Relaxed point defects in Co3Al3Si4 (Im-3m)

Each is one defect in a periodic cell, named by the atoms that it adds and removes. Nearby atoms may have rearranged, and its site needn't be the most stable one. Unless it was free, the lattice is the bulk crystal's, which may come from another functional.

One Co vacancy (Al24Co23Si32), relaxed in r2SCAN:
79
Lattice="-8.0374 -8.0374 0 -8.0374 0 8.0374 16.0747 16.0747 -16.0747" pbc="T T T"
Si 14.732 14.776 -14.776
Si 9.269 9.371 -14.741
Co 8.029 8.037 -13.399
Si 10.779 13.355 -13.355
Co 4.022 6.716 -12.05
Al 8.044 10.048 -12.052
Co 9.403 12.056 -12.056
Al 6.028 8.037 -12.044
Si 2.759 5.332 -10.743
Co 8.031 8.037 -10.729
Al 3.98 8.037 -10.011
Al 8.044 12.052 -10.048
Co 4.022 4.025 -9.359
Si 9.269 14.741 -9.371
Si 6.723 6.741 -9.333
Si 6.723 9.333 -9.333
Si 9.32 9.336 -9.336
Al 2.007 3.996 -8.037
Al 3.98 6.064 -8.037
Co 5.298 8.037 -8.037
Al 3.98 10.011 -8.037
Co 8.031 10.729 -8.037
Al 6.028 12.044 -8.037
Co 8.029 13.399 -8.037
Si 1.282 1.299 -6.739
Co 4.022 4.025 -6.716
Si 1.232 6.704 -6.704
Si 6.723 6.741 -6.741
Si 6.723 9.333 -6.741
Co 4.022 12.05 -6.716
Al 3.98 8.037 -6.064
Al 0.006 4.015 -6.026
Co -0.006 0 -5.346
Si -2.7 2.719 -5.318
Si -2.715 5.306 -5.306
Si 2.759 5.332 -5.332
Si 2.759 10.743 -5.332
Al -2.009 0 -4.031
Al 0.006 2.011 -4.022
Co -1.309 4.019 -4.019
Co 1.365 4.019 -4.019
Al 0.006 6.026 -4.015
Co 4.022 6.716 -4.025
Al 2.007 8.037 -3.996
Co 4.022 9.359 -4.025
Si -5.296 -2.72 -2.72
Co -0.008 0 -2.676
Si -5.296 2.72 -2.72
Si -2.715 2.732 -2.732
Si -2.7 5.318 -2.719
Al -4.034 0 -2.009
Al 0.006 4.022 -2.011
Si -1.343 -1.298 -1.298
Si -1.343 1.298 -1.298
Si 1.232 1.334 -1.334
Si 1.282 6.739 -1.299
Al -6.03 -3.996 0
Al -4.034 -2.009 0
Co -5.369 0 0
Co -2.718 0 0
Al -4.034 2.009 0
Co -0.008 2.676 0
Al -2.009 4.031 0
Co -0.006 5.346 0
Si -6.755 -1.299 1.299
Si -1.343 1.298 1.298
Al -8.031 -4.015 2.011
Al -4.034 0 2.009
Si -10.752 -5.306 2.732
Si -10.737 -2.719 2.719
Si -5.296 2.72 2.72
Co -12.053 -6.716 4.025
Co -9.347 -4.019 4.019
Al -8.031 -2.011 4.015
Al -6.03 0 3.996
Si -13.315 -5.332 5.332
Si -10.737 -5.318 5.318
Si -10.752 -2.732 5.306
Co -12.053 -4.025 6.716

One Al vacancy (Al23Co24Si32), relaxed in r2SCAN:
79
Lattice="-8.0374 -8.0374 0 -8.0374 0 8.0374 16.0747 16.0747 -16.0747" pbc="T T T"
Si 9.29 9.328 -14.765
Si 14.746 14.789 -14.804
Co 12.061 12.061 -14.748
Co 7.995 8.037 -13.4
Si 10.781 13.351 -13.35
Co 4.023 6.72 -12.056
Al 6.039 8.037 -12.056
Al 8.245 9.979 -12.056
Co 9.399 12.056 -12.056
Si 2.744 5.314 -10.762
Co 7.995 8.037 -10.712
Al 4.016 8.037 -10.034
Al 8.045 12.034 -10.05
Co 4.024 4.024 -9.364
Si 6.708 6.752 -9.308
Si 6.708 9.323 -9.308
Si 9.29 9.328 -9.347
Si 9.312 14.781 -9.333
Al 2.009 4.019 -8.037
Al 4.011 6.031 -8.015
Co 2.657 8.037 -8.038
Co 5.3 8.037 -8
Al 4.011 10.044 -8.015
Co 8.032 10.73 -8.032
Al 6.028 12.056 -8.037
Co 8.032 13.382 -8.042
Si 1.275 1.294 -6.742
Si 1.252 6.747 -6.728
Si 6.722 6.744 -6.731
Si 6.722 9.331 -6.731
Al 0.007 4.041 -6.025
Al 3.811 8.037 -5.96
Co -0.004 0 -5.336
Si -2.69 2.748 -5.304
Si -2.703 5.325 -5.312
Si 2.766 5.328 -5.309
Si 2.766 10.746 -5.309
Co -3.977 -1.344 -4.019
Al -2.02 0 -4.019
Co -3.977 1.344 -4.019
Al 0.002 2.022 -4.019
Co 1.362 4.018 -4.019
Co -1.282 4.056 -4.019
Al 0.207 6.096 -4.019
Si -5.271 -2.709 -2.728
Co -0.004 0 -2.702
Si -5.271 2.709 -2.728
Si -2.69 2.748 -2.733
Si -2.703 5.325 -2.725
Al -4.226 0 -2.077
Al 0.007 4.041 -2.012
Si -1.316 -1.294 -1.307
Si -1.316 1.294 -1.307
Si 1.275 1.294 -1.295
Si 1.252 6.747 -1.31
Al -6.028 -4.019 0
Al -4.026 -2.006 -0.022
Co -5.381 0 0
Co -2.737 0 -0.037
Al -4.026 2.006 -0.022
Co -0.005 2.692 -0.005
Al -2.009 4.019 0
Co -0.005 5.345 0.005
Si -6.762 -1.294 1.295
Si -1.329 1.285 1.271
Co -4.014 4.014 1.326
Al -8.03 -4.041 2.012
Al -4.021 0 1.997
Si -10.741 -5.325 2.725
Si -10.727 -2.748 2.733
Si -5.294 2.723 2.725
Co -12.052 -6.72 4.019
Co -9.319 -4.056 4.019
Al -8.035 -2.022 4.019
Al -6.028 0 4.019
Si -13.331 -5.314 5.313
Si -10.741 -5.325 5.312
Si -10.727 -2.748 5.304
Co -12.051 -4.024 6.711

One Si vacancy (Al24Co24Si31), relaxed in r2SCAN:
79
Lattice="-8.0374 -8.0374 0 -8.0374 0 8.0374 16.0747 16.0747 -16.0747" pbc="T T T"
Si 14.778 14.778 -14.804
Co 12.043 12.043 -14.728
Co 8.03 8.03 -13.412
Si 5.33 5.33 -13.348
Si 10.796 10.796 -13.316
Si 10.78 13.385 -13.332
Al 6.049 8.048 -12.059
Al 8.04 10.041 -12.099
Co 9.384 12.043 -12.069
Co 4.029 6.732 -12.046
Si 2.743 2.743 -10.727
Si 2.727 5.33 -10.745
Si 5.327 5.327 -10.748
Co 8.046 8.046 -10.732
Al 8.039 12.039 -10.058
Al 4.015 8.048 -10.026
Co 4.029 4.029 -9.342
Si 6.742 6.742 -9.333
Si 6.741 9.329 -9.333
Si 9.332 9.332 -9.34
Si 9.309 14.778 -9.334
Co 0.005 2.688 -8.032
Al 2.015 4.034 -8.029
Al 4.015 6.049 -8.027
Co 2.662 8.03 -8.045
Co 5.342 8.046 -8.029
Al 3.976 10.041 -8.034
Al 6.016 12.039 -8.036
Co 8.027 13.356 -8.048
Si 1.287 1.287 -6.751
Si 1.271 6.763 -6.767
Co 4.026 4.026 -6.697
Si 6.741 6.741 -6.746
Si 6.735 9.332 -6.742
Al 0.009 4.034 -6.022
Al 3.976 8.04 -6.033
Si -2.715 -2.715 -5.296
Co 0.005 0.005 -5.349
Si -2.69 2.743 -5.295
Si 2.74 2.74 -5.298
Si 2.731 5.325 -5.306
Al 2.004 8.04 -4.062
Co -4.017 -1.318 -4.017
Al -2.021 0.002 -4.036
Al 0.009 2.015 -4.004
Co -1.305 4.029 -4.008
Co 1.34 4.026 -4.011
Al 0.01 6.049 -4.022
Co 4.006 9.384 -4.032
Si -5.306 -5.306 -2.713
Si -5.296 -2.715 -2.715
Si -2.71 -2.71 -2.71
Co -0.01 -0.01 -2.719
Si -2.708 2.727 -2.708
Al -4.036 0.002 -2.021
Al 0.01 4.015 -1.989
Co -4.017 -4.017 -1.318
Si -1.306 -1.306 -1.306
Si -1.296 1.271 -1.296
Si 1.271 1.271 -1.274
Si 1.292 6.741 -1.296
Al -6.033 -4.062 0.003
Co -8.029 -2.695 0.008
Al -4.036 -2.021 0.002
Co -5.349 0.005 0.005
Co -2.719 -0.01 -0.01
Al -4.004 2.015 0.009
Co -0.008 2.662 -0.008
Al -1.989 4.015 0.01
Si -6.742 -1.302 1.295
Si -1.274 1.271 1.271
Al -8.034 -4.062 2.004
Al -4.004 0.009 2.015
Si -10.75 -5.306 2.731
Co -12.049 -6.697 4.026
Co -9.355 -4.017 4.02
Al -8.036 -2.021 4.002
Al -6.022 0.009 4.034
Si -10.752 -5.296 5.322
